Relaxed surfaces of HgBeTe2 (I-42d)

Miller indices refer to the conventional cell with roughly a = 6.1 Å, c = 11.8 Å. A slab's termination, or an adsorbate's site, needn't be the most stable one. Unless it was free, the lattice is the bulk crystal's, which may come from another functional.

A (110) slab (6 Be, 6 Hg and 12 Te atoms), relaxed in r2SCAN:
24
Lattice="7.3668 0 0 -2.22 7.0243 0 0 0 25.5986" pbc="T T F"
Te 2.85 6.311 6.942
Te -0.17 2.47 7.404
Hg 2.255 3.75 7.824
Be 7.063 0.126 7.918
Te -1.053 5.937 9.329
Hg 1.616 6.977 9.394
Be -1.052 3.462 9.47
Te 3.984 2.751 9.815
Te 0.297 2.775 11.451
Be 2.653 3.461 11.761
Hg -2.142 6.986 11.77
Te 2.594 5.926 11.875
Te 3.704 2.414 13.724
Hg -1.032 3.474 13.828
Be 1.543 6.973 13.838
Te -0.813 6.287 14.147
Te 2.874 6.263 15.783
Be -2.162 6.974 16.129
Hg 2.726 3.465 16.204
Te 0.057 2.425 16.27
Be 5.953 3.638 17.681
Hg 3.365 0.237 17.774
Te -1.28 5.982 18.194
Te 3.96 2.799 18.657

A (102) slab (10 Be, 10 Hg and 20 Te atoms), relaxed in r2SCAN:
40
Lattice="6.1575 0 0 0 17.1145 0 0 0 23.2573" pbc="T T F"
Te 4.699 2.493 6.958
Te 4.955 6.411 7.169
Te 4.273 14.941 7.197
Te 4.503 10.327 7.435
Hg 5.779 0.085 7.77
Be 5.85 4.345 7.91
Hg 5.803 12.736 7.867
Be 5.855 8.453 7.993
Hg 3.275 2.073 9.37
Hg 3.24 6.335 9.409
Te 1.611 8.664 9.364
Te 1.962 12.743 9.426
Be 3.202 14.892 9.388
Be 3.154 10.585 9.457
Te 1.358 4.204 9.592
Te 1.676 16.84 9.628
Te 4.69 15.077 11.379
Hg 0.063 12.7 11.533
Be 0.13 16.975 11.546
Te 5.036 1.987 11.629
Te 4.357 10.544 11.629
Be 0.13 4.114 11.712
Hg 0.063 8.389 11.724
Te 4.69 6.012 11.878
Te 1.676 4.249 13.629
Te 1.358 16.885 13.666
Te 1.962 8.346 13.832
Be 3.154 10.504 13.8
Hg 3.24 14.754 13.849
Hg 3.275 1.901 13.887
Be 3.202 6.197 13.87
Te 1.611 12.425 13.893
Be 5.855 12.636 15.265
Be 5.85 16.744 15.347
Hg 5.803 8.353 15.39
Hg 5.779 3.889 15.488
Te 4.503 10.762 15.822
Te 4.273 6.148 16.06
Te 4.955 14.678 16.088
Te 4.699 1.482 16.299

A (103) slab (16 Be, 16 Hg and 32 Te atoms), relaxed in r2SCAN with the first 22 atoms held:
64
Lattice="11.4061 0 0 3.3241 11.8579 0 0 0 27.5864" pbc="T T F"
Be 11.895 3.06 11.711
Be 13.557 8.989 11.711
Te 2.838 3.667 12.127
Te 4.5 9.596 12.127
Be 4.53 1.928 12.544
Be 6.192 7.857 12.544
Te 6.706 2.916 13.134
Te 8.368 8.845 13.134
Hg 8.571 0.795 13.377
Hg 10.233 6.724 13.377
Te 11.093 2.019 13.793
Te 12.755 7.948 13.793
Hg 2.868 5.591 14.21
Hg 4.53 11.52 14.21
Te 3.901 0.505 14.453
Te 5.563 6.434 14.453
Be 6.909 4.458 15.043
Be 8.571 10.387 15.043
Te 9.258 5.065 15.459
Te 10.92 10.994 15.459
Be 10.95 3.325 15.875
Be 12.612 9.254 15.875
Te 12.604 11.115 6.992
Hg 3.423 9.834 7.541
Te 6.12 9.627 7.65
Te 4.276 3.757 7.65
Hg 2.011 2.64 8.41
Te 7.886 2.422 8.497
Te 9.551 8.254 8.609
Be 5.586 2.16 8.871
Be 9.247 0.456 9.016
Be 7.224 7.959 8.95
Te 13.345 7.601 9.673
Be 11.079 6.867 9.78
Te 11.568 1.403 9.86
Hg 3.647 5.437 10.017
Hg 5.53 11.136 9.999
Te 4.715 0.612 10.485
Te 6.293 6.477 10.53
Hg 7.8 4.032 10.758
Hg 9.58 10.03 10.81
Te 10.494 4.999 11.124
Te 12.214 11.004 11.125
Te 1.749 4.262 16.468
Te 3.396 10.278 16.461
Hg 3.531 2.027 16.829
Hg 5.16 8.088 16.764
Te 6.077 3.387 17.068
Te 7.757 9.291 17.083
Hg 7.574 0.967 17.609
Hg 9.444 7.006 17.564
Te 10.396 1.753 17.751
Be 2.214 6.163 17.816
Te 12.044 7.951 17.909
Be 6.068 5.172 18.639
Be 3.813 11.543 18.577
Be 7.807 11.031 18.698
Te 4.228 6.598 18.991
Te 2.675 0.643 19.069
Hg 9.381 3.764 19.163
Te 7.984 5.882 19.901
Hg 12.041 10.546 20.027
Te 9.656 11.828 19.965
Te 3.196 10.545 20.609

A (100) slab (8 Be, 8 Hg and 16 Te atoms), relaxed in r2SCAN:
32
Lattice="6.1575 0 0 0 11.8847 0 0 0 26.575" pbc="T T F"
Te 1.495 7.357 8.243
Hg 3.16 2.85 8.302
Be 2.931 9.04 8.505
Te 5.154 4.531 8.558
Te 4.45 10.686 8.597
Te 1.243 1.191 8.957
Hg 3.168 5.923 10.135
Hg 0.009 8.95 10.143
Be 6.129 2.939 10.217
Be 3.041 0.016 10.262
Te 4.552 1.527 11.494
Te 1.251 4.468 11.702
Te 1.881 10.362 11.784
Te 4.649 7.453 12.03
Be 0.036 5.963 13.242
Hg 6.106 11.827 13.226
Hg 3.028 3.029 13.349
Be 3.115 8.893 13.333
Te 1.57 7.403 14.544
Te 4.96 4.494 14.791
Te 4.33 10.388 14.873
Te 1.473 1.444 15.081
Be 6.12 2.955 16.313
Be 3.05 0.033 16.358
Hg 3.088 5.906 16.432
Hg 0.09 8.933 16.44
Te 4.322 1.781 17.618
Te 1.371 4.17 17.978
Te 2.075 10.325 18.017
Be 6.01 5.816 18.07
Hg 0.082 0.121 18.273
Te 4.574 7.499 18.332
